Relaxed structures from a DFT study of RuCpEt(CO)2 adsorbed on W(110), with half a layer of O in threefold hollows (2×1)

They can include metastable forms and reference structures, such as a clean host or a free molecule. Learned potentials proposed many of the starting structures, and made any amorphous part.

A slab (C9H10O10RuW64), relaxed in r2SCAN+rVV10 with the first 32 atoms held:
94
Lattice="10.9511 0 0 -3.6504 10.3248 0 0 0 29" pbc="T T F"
W 0.913 1.291 5
W 3.65 1.291 5
W 6.388 1.291 5
W 9.126 1.291 5
W 0 3.872 5
W 2.738 3.872 5
W 5.476 3.872 5
W 8.213 3.872 5
W -0.913 6.453 5
W 1.825 6.453 5
W 4.563 6.453 5
W 7.301 6.453 5
W -1.825 9.034 5
W 0.913 9.034 5
W 3.65 9.034 5
W 6.388 9.034 5
W 0 0 7.235
W 2.738 0 7.235
W 5.476 0 7.235
W 8.213 0 7.235
W -0.913 2.581 7.235
W 1.825 2.581 7.235
W 4.563 2.581 7.235
W 7.301 2.581 7.235
W -1.825 5.162 7.235
W 0.913 5.162 7.235
W 3.65 5.162 7.235
W 6.388 5.162 7.235
W -2.738 7.744 7.235
W 0 7.744 7.235
W 2.738 7.744 7.235
W 5.476 7.744 7.235
W 3.631 1.299 9.433
W 2.711 3.874 9.432
W 1.812 6.477 9.441
W 0.902 9.057 9.447
W 0.884 1.311 9.503
W 6.385 1.294 9.489
W 9.115 1.302 9.474
W -0.026 3.904 9.514
W 5.468 3.875 9.474
W 8.216 3.886 9.507
W 7.303 6.45 9.495
W -0.927 6.48 9.524
W 4.561 6.455 9.495
W 3.655 9.036 9.501
W 6.376 9.034 9.466
W -1.821 9.063 9.479
W 5.375 0.062 11.645
W 4.423 2.635 11.613
W 3.536 5.241 11.617
W 10.873 0.096 11.655
W 7.258 2.508 11.678
W 1.837 2.554 11.689
W 0.925 5.147 11.677
W 6.338 5.077 11.731
W 0.021 7.725 11.69
W 2.662 7.831 11.651
W 8.138 7.84 11.663
W -0.901 10.293 11.698
W 4.589 10.272 11.718
W 9.927 2.636 11.78
W 5.511 7.72 11.756
W 8.946 5.208 11.943
O 5.819 3.379 12.831
O 1.333 0.892 12.858
O 6.822 0.871 12.854
O 0.603 3.548 12.877
O 4.899 6.008 12.856
O -0.309 6.141 12.894
O 4.07 8.638 12.88
O -1.323 8.684 12.877
C 7.671 6.392 13.414
O 7.031 7.532 13.506
C 9.036 3.765 13.684
O 9.429 2.606 13.913
Ru 7.955 4.997 14.665
H -1.12 6.926 14.705
H 5.004 4.672 14.901
H 6.478 2.418 14.981
H 0.245 4.887 15.148
C 5.872 4.506 15.519
C -1.406 6.237 15.489
C 6.658 3.313 15.555
C -0.221 5.434 15.969
H -1.877 6.816 16.284
C 6.469 5.454 16.383
H 0.537 6.108 16.389
C 7.726 3.517 16.464
H 6.129 6.462 16.558
H 8.511 2.812 16.69
H -0.478 4.71 16.745
C 7.621 4.839 16.958
H 8.302 5.301 17.653

A slab (C9H10O10RuW64), relaxed in r2SCAN+rVV10 with the first 32 atoms held:
94
Lattice="10.9511 0 0 -3.6504 10.3248 0 0 0 29" pbc="T T F"
W 0.913 1.291 5
W 3.65 1.291 5
W 6.388 1.291 5
W 9.126 1.291 5
W 0 3.872 5
W 2.738 3.872 5
W 5.476 3.872 5
W 8.213 3.872 5
W -0.913 6.453 5
W 1.825 6.453 5
W 4.563 6.453 5
W 7.301 6.453 5
W -1.825 9.034 5
W 0.913 9.034 5
W 3.65 9.034 5
W 6.388 9.034 5
W 0 0 7.235
W 2.738 0 7.235
W 5.476 0 7.235
W 8.213 0 7.235
W -0.913 2.581 7.235
W 1.825 2.581 7.235
W 4.563 2.581 7.235
W 7.301 2.581 7.235
W -1.825 5.162 7.235
W 0.913 5.162 7.235
W 3.65 5.162 7.235
W 6.388 5.162 7.235
W -2.738 7.744 7.235
W 0 7.744 7.235
W 2.738 7.744 7.235
W 5.476 7.744 7.235
W 9.099 1.293 9.432
W 8.2 3.896 9.441
W 7.29 6.475 9.447
W 6.369 9.043 9.433
W 0.906 1.293 9.474
W 3.653 1.305 9.506
W 6.362 1.323 9.514
W -0.002 3.874 9.495
W 2.74 3.868 9.495
W 5.461 3.899 9.524
W -0.908 6.455 9.501
W 1.813 6.453 9.466
W 4.567 6.481 9.479
W -1.828 9.038 9.489
W 0.902 9.045 9.473
W 3.622 9.054 9.503
W 10.811 0.054 11.613
W 9.924 2.66 11.617
W 8.113 7.805 11.645
W 1.775 2.495 11.731
W 7.314 2.566 11.677
W 6.409 5.144 11.69
W 9.05 5.25 11.651
W 3.575 5.259 11.662
W 0.026 7.69 11.718
W 5.487 7.712 11.698
W 2.659 7.839 11.655
W -0.955 10.252 11.677
W 4.576 10.297 11.689
W 5.364 0.055 11.78
W 0.948 5.139 11.756
W 4.383 2.626 11.943
O 1.257 0.797 12.831
O 6.991 0.967 12.877
O 0.337 3.427 12.856
O 6.08 3.56 12.895
O -0.493 6.056 12.88
O 5.066 6.102 12.876
O -1.391 8.614 12.854
O 4.071 8.635 12.858
C 3.11 3.811 13.415
O 2.469 4.951 13.505
C 4.473 1.183 13.684
O 4.866 0.025 13.913
Ru 3.393 2.416 14.665
H 5.272 4.341 14.704
H 0.442 2.079 14.897
H -1.724 10.156 14.984
H 6.632 2.3 15.152
C 1.31 1.918 15.516
C 4.984 3.655 15.49
C 2.101 0.729 15.556
C 6.167 2.85 15.972
H 4.513 4.236 16.283
C 1.901 2.87 16.379
H 6.926 3.522 16.391
C 3.167 0.939 16.468
H 1.555 3.878 16.55
H 3.953 0.238 16.697
H 5.907 2.127 16.749
C 3.054 2.262 16.957
H 3.731 2.729 17.653

A slab (C9H10O10RuW64), relaxed in r2SCAN+rVV10 with the first 32 atoms held:
94
Lattice="10.9511 0 0 -3.6504 10.3248 0 0 0 29" pbc="T T F"
W 0.913 1.291 5
W 3.65 1.291 5
W 6.388 1.291 5
W 9.126 1.291 5
W 0 3.872 5
W 2.738 3.872 5
W 5.476 3.872 5
W 8.213 3.872 5
W -0.913 6.453 5
W 1.825 6.453 5
W 4.563 6.453 5
W 7.301 6.453 5
W -1.825 9.034 5
W 0.913 9.034 5
W 3.65 9.034 5
W 6.388 9.034 5
W 0 0 7.235
W 2.738 0 7.235
W 5.476 0 7.235
W 8.213 0 7.235
W -0.913 2.581 7.235
W 1.825 2.581 7.235
W 4.563 2.581 7.235
W 7.301 2.581 7.235
W -1.825 5.162 7.235
W 0.913 5.162 7.235
W 3.65 5.162 7.235
W 6.388 5.162 7.235
W -2.738 7.744 7.235
W 0 7.744 7.235
W 2.738 7.744 7.235
W 5.476 7.744 7.235
W 9.108 1.302 9.437
W 8.185 3.873 9.433
W 7.287 6.477 9.444
W 6.376 9.057 9.446
W 0.908 1.294 9.491
W 3.64 1.301 9.473
W 6.359 1.31 9.503
W -0.01 3.874 9.474
W 2.736 3.88 9.496
W 5.451 3.901 9.514
W -0.918 6.456 9.495
W 1.828 6.452 9.493
W 4.548 6.477 9.522
W -1.822 9.036 9.5
W 0.9 9.033 9.467
W 3.655 9.062 9.48
W 10.851 0.062 11.648
W 9.902 2.644 11.617
W 9.007 5.236 11.624
W 5.398 0.094 11.655
W 1.788 2.514 11.681
W 7.314 2.557 11.692
W 0.853 5.078 11.716
W 6.398 5.145 11.681
W 5.495 7.733 11.686
W 2.669 7.835 11.668
W 8.141 7.836 11.65
W -0.885 10.271 11.719
W 4.574 10.299 11.697
W 4.446 2.639 11.784
W 0.046 7.722 11.762
W 3.482 5.204 11.906
O 1.343 0.874 12.846
O 0.364 3.407 12.831
O -0.589 6.009 12.847
O 6.805 0.892 12.859
O 6.075 3.541 12.887
O 5.174 6.161 12.895
O -1.403 8.639 12.88
O 4.146 8.689 12.88
C 2.141 6.239 13.363
O 1.564 7.445 13.464
C 3.583 3.746 13.744
O 3.931 2.573 13.917
H 1.29 3.132 14.715
Ru 2.998 5.223 14.758
H -0.259 5.1 14.949
H 4.461 7.824 14.944
H 5.892 5.572 15.314
C 1.459 3.89 15.47
C 4.203 7.009 15.602
C 0.17 4.601 15.817
C 4.956 5.812 15.794
H -0.57 3.873 16.175
H 1.903 3.388 16.333
C 3.02 6.915 16.378
H 2.23 7.649 16.422
H 0.29 5.353 16.601
C 4.239 4.979 16.689
H 4.532 3.994 17.019
C 3.036 5.659 17.032
H 2.263 5.278 17.68

A slab (C9H10O10RuW64), relaxed in r2SCAN+rVV10 with the first 32 atoms held:
94
Lattice="10.9511 0 0 -3.6504 10.3248 0 0 0 29" pbc="T T F"
W 0.913 1.291 5
W 3.65 1.291 5
W 6.388 1.291 5
W 9.126 1.291 5
W 0 3.872 5
W 2.738 3.872 5
W 5.476 3.872 5
W 8.213 3.872 5
W -0.913 6.453 5
W 1.825 6.453 5
W 4.563 6.453 5
W 7.301 6.453 5
W -1.825 9.034 5
W 0.913 9.034 5
W 3.65 9.034 5
W 6.388 9.034 5
W 0 0 7.235
W 2.738 0 7.235
W 5.476 0 7.235
W 8.213 0 7.235
W -0.913 2.581 7.235
W 1.825 2.581 7.235
W 4.563 2.581 7.235
W 7.301 2.581 7.235
W -1.825 5.162 7.235
W 0.913 5.162 7.235
W 3.65 5.162 7.235
W 6.388 5.162 7.235
W -2.738 7.744 7.235
W 0 7.744 7.235
W 2.738 7.744 7.235
W 5.476 7.744 7.235
W 0.903 1.302 9.499
W 3.633 1.305 9.459
W 6.379 1.3 9.5
W 9.108 1.301 9.46
W -0.011 3.882 9.5
W 2.718 3.884 9.46
W 5.467 3.881 9.497
W 8.196 3.882 9.46
W -0.926 6.464 9.505
W 1.805 6.465 9.459
W 4.554 6.463 9.495
W 7.285 6.464 9.463
W -1.836 9.044 9.504
W 0.894 9.047 9.46
W 3.643 9.044 9.499
W 6.372 9.045 9.462
W 5.38 0.084 11.663
W 10.853 0.086 11.658
W 1.84 2.56 11.717
W 7.316 2.554 11.716
W 4.462 2.667 11.662
W 9.94 2.662 11.663
W 0.924 5.138 11.718
W 6.399 5.132 11.705
W 3.543 5.244 11.654
W 9.025 5.239 11.673
W 0.018 7.721 11.714
W 5.484 7.721 11.708
W 2.634 7.83 11.66
W 8.108 7.819 11.684
W -0.895 10.304 11.712
W 4.579 10.299 11.718
O 4.987 6.063 12.846
O 1.341 0.91 12.855
O 6.811 0.905 12.861
O 0.418 3.488 12.859
O 5.904 3.487 12.862
O -0.491 6.08 12.859
O 4.078 8.642 12.867
O -1.381 8.667 12.856
H 6.889 7.423 13.965
H 7.161 9.885 14.642
H -2.56 7.767 14.825
O 8.647 4.305 14.87
H 4.653 4.55 14.87
C 7.308 7.741 14.946
H 4.248 7.195 15.024
C 6.787 9.113 15.33
H 5.696 9.165 15.316
C 7.929 5.034 15.405
C 4.759 5.156 15.755
C 4.54 6.553 15.842
Ru 6.752 6.156 16.288
H 7.125 9.399 16.329
C 5.159 4.688 17.048
C 4.82 6.967 17.175
H 5.395 3.668 17.307
C 8.124 6.779 17.362
H 4.731 7.968 17.564
C 5.199 5.803 17.918
O -1.987 7.173 18.042
H 5.472 5.782 18.962

A slab (C9H10O10RuW64), relaxed in rev-vdW-DF2 with the first 32 atoms held:
94
Lattice="10.9873 0 0 -3.6624 10.3589 0 0 0 29.0957" pbc="T T F"
W 0.916 1.295 5.017
W 3.662 1.295 5.017
W 6.409 1.295 5.017
W 9.156 1.295 5.017
W 0 3.885 5.017
W 2.747 3.885 5.017
W 5.494 3.885 5.017
W 8.24 3.885 5.017
W -0.916 6.474 5.017
W 1.831 6.474 5.017
W 4.578 6.474 5.017
W 7.325 6.474 5.017
W -1.831 9.064 5.017
W 0.916 9.064 5.017
W 3.662 9.064 5.017
W 6.409 9.064 5.017
W 0 0 7.259
W 2.747 0 7.259
W 5.494 0 7.259
W 8.24 0 7.259
W -0.916 2.59 7.259
W 1.831 2.59 7.259
W 4.578 2.59 7.259
W 7.325 2.59 7.259
W -1.831 5.179 7.259
W 0.916 5.179 7.259
W 3.662 5.179 7.259
W 6.409 5.179 7.259
W -2.747 7.77 7.259
W 0 7.77 7.259
W 2.747 7.77 7.259
W 5.494 7.77 7.259
W 0.907 1.297 9.503
W 3.665 1.311 9.537
W 6.381 1.326 9.541
W 9.127 1.298 9.46
W -0.002 3.886 9.526
W 2.75 3.882 9.526
W 8.226 3.911 9.469
W -0.911 6.475 9.531
W 1.818 6.475 9.497
W 4.582 6.503 9.506
W 7.313 6.498 9.475
W -1.835 9.067 9.517
W 0.903 9.076 9.503
W 3.631 9.084 9.531
W 6.389 9.074 9.461
W 5.476 3.911 9.555
W 10.842 0.06 11.65
W 7.328 2.578 11.706
W 9.949 2.674 11.654
W 6.426 5.166 11.721
W 3.59 5.284 11.698
W 9.075 5.274 11.687
W 5.501 7.743 11.729
W 8.136 7.838 11.682
W 2.665 7.872 11.691
W -0.967 10.29 11.709
W 4.585 10.336 11.72
W 5.378 0.058 11.819
W 1.773 2.509 11.764
W 0.947 5.16 11.794
W 0.021 7.721 11.755
W 4.393 2.634 11.994
O 1.259 0.806 12.877
O 7.018 0.978 12.92
O 0.33 3.441 12.9
O 6.099 3.579 12.938
O -0.496 6.079 12.926
O 5.086 6.128 12.92
O -1.397 8.646 12.901
O 4.091 8.668 12.903
C 3.107 3.812 13.442
O 2.463 4.966 13.535
C 4.489 1.184 13.736
O 4.899 0.022 13.966
Ru 3.406 2.426 14.721
H 5.295 4.348 14.746
H 0.439 2.112 14.953
H -1.745 10.2 15.052
H 6.661 2.295 15.226
C 5.008 3.667 15.548
C 2.101 0.749 15.621
C 1.314 1.947 15.575
C 6.195 2.867 16.04
H 4.536 4.265 16.34
C 1.915 2.905 16.433
H 6.963 3.553 16.444
C 3.173 0.958 16.533
H 1.574 3.923 16.601
H 3.959 0.246 16.77
H 5.938 2.157 16.842
C 3.07 2.29 17.016
H 3.752 2.759 17.718

A slab (C9H10O10RuW64), relaxed in vdW-DF2 with the first 32 atoms held:
94
Lattice="11.2424 0 0 -3.7475 10.5994 0 0 0 29.7714" pbc="T T F"
W 0.937 1.325 5.133
W 3.747 1.325 5.133
W 6.558 1.325 5.133
W 9.369 1.325 5.133
W 0 3.975 5.133
W 2.811 3.975 5.133
W 5.622 3.975 5.133
W 8.431 3.975 5.133
W -0.937 6.625 5.133
W 1.873 6.625 5.133
W 4.684 6.625 5.133
W 7.495 6.625 5.133
W -1.874 9.274 5.133
W 0.937 9.274 5.133
W 3.747 9.274 5.133
W 6.558 9.274 5.133
W 0 0 7.428
W 2.811 0 7.428
W 5.622 0 7.428
W 8.431 0 7.428
W -0.937 2.65 7.428
W 1.873 2.65 7.428
W 4.684 2.65 7.428
W 7.495 2.65 7.428
W -1.874 5.299 7.428
W 0.937 5.299 7.428
W 3.747 5.299 7.428
W 6.558 5.299 7.428
W -2.811 7.95 7.428
W 0 7.95 7.428
W 2.811 7.95 7.428
W 5.622 7.95 7.428
W 0.936 1.333 9.733
W 9.346 1.335 9.689
W -0.002 3.981 9.737
W 2.828 3.971 9.748
W 8.415 4.003 9.687
W -0.936 6.634 9.746
W 1.868 6.628 9.711
W 4.68 6.645 9.75
W 7.477 6.653 9.692
W -1.877 9.281 9.739
W 0.927 9.283 9.721
W 6.538 9.293 9.682
W 3.761 1.34 9.753
W 6.53 1.358 9.77
W 5.606 4.002 9.79
W 3.72 9.294 9.76
W 11.093 0.071 11.937
W 10.169 2.739 11.933
W 9.249 5.398 11.947
W 8.313 8.03 11.948
W 1.833 2.577 11.999
W 7.524 2.632 11.986
W 0.933 5.26 11.998
W 6.592 5.279 11.995
W 3.609 5.362 12.04
W 0.033 7.899 12.022
W 5.649 7.922 12.001
W 2.709 8.027 11.976
W -0.973 10.53 11.979
W 4.713 10.569 11.998
W 5.482 0.031 12.074
W 4.474 2.67 12.345
O 1.314 0.853 13.157
O 7.189 0.989 13.191
O 0.412 3.553 13.163
O 6.276 3.666 13.227
O -0.51 6.201 13.171
O 5.24 6.293 13.182
O -1.437 8.842 13.171
O 4.169 8.855 13.175
C 3.544 3.929 14.136
C 4.67 1.155 14.189
O 3.035 5.069 14.202
O 1.279 10.56 14.273
Ru 3.75 2.412 15.296
H 0.641 2.425 15.438
H 6.043 3.883 15.387
H -1.943 10.593 15.515
H 6.981 1.608 15.859
C 2.082 0.845 16.114
C 1.461 2.135 16.075
C 5.61 3.276 16.171
C 6.603 2.228 16.675
C 2.146 2.984 16.994
H 5.256 3.929 16.97
C 3.146 0.891 17.062
H 7.466 2.728 17.137
H 1.922 4.02 17.191
H 3.808 0.079 17.315
H 6.175 1.562 17.43
C 3.192 2.216 17.597
H 3.885 2.57 18.343
